Relaxed surfaces of Tl2ZnGeTe4 (I-42m)

Miller indices refer to the conventional cell with roughly a = 8.4 Å, c = 6.8 Å. A slab's termination, or an adsorbate's site, needn't be the most stable one. Unless it was free, the lattice is the bulk crystal's, which may come from another functional.

A (110) slab (3 Ge, 12 Te, 6 Tl and 3 Zn atoms), relaxed in r2SCAN+rVV10:
24
Lattice="6.8254 0 0 3.4127 5.9726 0 0 0 32.3177" pbc="T T F"
Tl 6.905 2.927 7.572
Te 5.026 0.027 8.15
Te 5.186 3.961 10.126
Zn 10.206 5.952 10.141
Ge 3.42 0.023 10.177
Te 1.732 2.012 10.24
Te 8.482 5.964 12.204
Tl 3.426 2.986 13.169
Tl 6.815 2.993 13.177
Te 1.652 0.017 14.136
Zn 3.409 0.003 16.159
Ge 6.822 0.013 16.159
Te 5.159 2.03 16.159
Te 8.586 3.959 16.159
Te 1.652 0.017 18.182
Tl 3.426 2.986 19.148
Tl 6.815 2.993 19.141
Te 8.482 5.964 20.114
Ge 3.42 0.023 22.14
Te 1.732 2.012 22.077
Te 5.186 3.961 22.192
Zn 10.206 5.952 22.177
Te 5.026 0.027 24.168
Tl 6.905 2.927 24.745

A (110) slab (3 Ge, 12 Te, 6 Tl and 3 Zn atoms), relaxed in r2SCAN+rVV10 with the first 11 atoms held:
24
Lattice="6.8254 0 0 3.4127 5.9726 0 0 0 31.3539" pbc="T T F"
Te 5.068 0 12.209
Tl 3.413 2.986 13.173
Tl 6.825 2.986 13.173
Te 1.656 0 14.136
Ge 0 0 16.159
Zn 3.413 0 16.159
Te 5.17 2.022 16.159
Te 8.583 3.95 16.159
Te 1.656 0 18.181
Tl 3.413 2.986 19.145
Tl 6.825 2.986 19.145
Tl 6.666 2.942 7.518
Tl 3.253 3.031 7.518
Te 4.978 0 8.026
Zn 6.701 0 10.131
Te 1.612 2.06 10.104
Te 5.025 3.912 10.104
Ge 3.361 0 10.176
Te 5.024 0 19.901
Ge 3.371 0 21.948
Zn 6.776 0 22.018
Te 1.711 2.016 22.019
Te 5.124 3.957 22.019
Te 5.002 0 23.917

A (100) slab (3 Ge, 12 Te, 6 Tl and 3 Zn atoms), relaxed in r2SCAN+rVV10:
24
Lattice="6.8254 0 0 0 8.4465 0 0 0 25.7067" pbc="T T F"
Te 1.774 1.411 7.214
Te 5.052 7.035 7.214
Zn 0 0 8.58
Ge 3.413 0 8.62
Tl 3.413 4.223 8.744
Tl 0 4.223 8.76
Te 5.065 1.436 10.08
Te 1.761 7.011 10.08
Te 1.657 2.801 11.407
Te 5.168 5.645 11.407
Tl 0 0 12.853
Tl 3.413 0 12.853
Ge 0 4.223 12.853
Zn 3.413 4.223 12.853
Te 5.168 2.801 14.3
Te 1.657 5.645 14.3
Te 1.761 1.436 15.627
Te 5.065 7.011 15.627
Tl 0 4.223 16.947
Tl 3.413 4.223 16.963
Zn 0 0 17.127
Ge 3.413 0 17.087
Te 5.052 1.411 18.492
Te 1.774 7.035 18.492

A (310) slab (4 Ge, 16 Te, 8 Tl and 4 Zn atoms), relaxed in r2SCAN+rVV10 with the first 10 atoms held:
32
Lattice="6.8254 0 0 3.4127 13.3551 0 0 0 26.031" pbc="T T F"
Ge 3.413 8.013 11.68
Zn 6.825 8.013 11.68
Te 1.656 1.767 12.542
Te 1.757 6.204 12.584
Tl 3.413 12.02 13.015
Tl 6.825 12.02 13.015
Te 5.17 4.48 13.447
Te 5.068 8.918 13.489
Zn 3.413 2.671 14.351
Ge 6.825 2.671 14.351
Te 8.446 12.535 7.063
Tl 3.232 9.83 7.834
Te 1.805 1.877 7.975
Tl 6.641 9.412 8.046
Zn 6.819 0.157 8.799
Ge 3.421 0.092 8.887
Te 5.043 7.131 9.828
Te 5.168 11.633 9.822
Tl 6.835 3.886 10.522
Tl 3.409 3.84 10.558
Te 5.104 0.885 10.722
Te 8.587 9.83 10.717
Te 8.442 9.733 14.988
Te 5.162 0.877 15.212
Tl 6.951 6.648 15.576
Tl 3.507 7.048 15.752
Te 5.183 12.485 15.935
Te 1.649 3.581 16.103
Zn 3.424 10.724 16.944
Ge 6.837 10.684 16.871
Te 5.196 8.891 17.806
Te 8.461 11.501 18.63

A (321) slab (5 Ge, 20 Te, 10 Tl and 5 Zn atoms), relaxed in r2SCAN+rVV10 with the first 16 atoms held:
40
Lattice="6.8788 0 0 -1.5867 15.9741 0 0 0 24.7989" pbc="T T F"
Te 0.884 2.346 10.592
Ge 5.186 2.748 10.754
Tl 4.392 10.735 10.754
Te -0.715 13.803 10.952
Te 0.978 10.334 11.632
Zn 3.493 5.496 11.862
Tl 2.699 13.483 11.862
Te 0.865 5.981 12.057
Te 4.377 7.842 12.808
Tl 2.593 0.258 12.97
Ge 1.799 8.245 12.97
Te 4.364 3.325 13.167
Te 4.471 15.83 13.847
Tl 0.9 3.006 14.078
Zn 0.106 10.993 14.078
Te 4.357 11.477 14.273
Te -0.752 15.277 7.181
Tl 2.511 1.997 7.638
Te -0.81 11.005 7.682
Zn 1.716 10.448 8.19
Te 2.722 12.863 8.393
Ge 0.163 13.259 8.538
Tl 1.348 5.407 8.629
Te 2.889 8.272 8.665
Te 4.466 4.889 9.461
Tl -0.534 8.125 9.531
Zn -1.571 15.936 9.586
Te 4.268 0.482 9.844
Te 0.99 13.338 14.971
Tl 5.978 5.725 15.082
Ge 5.302 13.763 15.214
Te 0.998 8.808 15.392
Tl 4.278 8.585 16.047
Te 2.629 5.378 16.222
Zn 5.229 0.418 16.352
Te 2.585 0.943 16.507
Ge 3.712 3.186 16.65
Te 6.133 2.817 17.203
Tl 2.648 11.707 17.178
Te 4.594 14.285 17.628
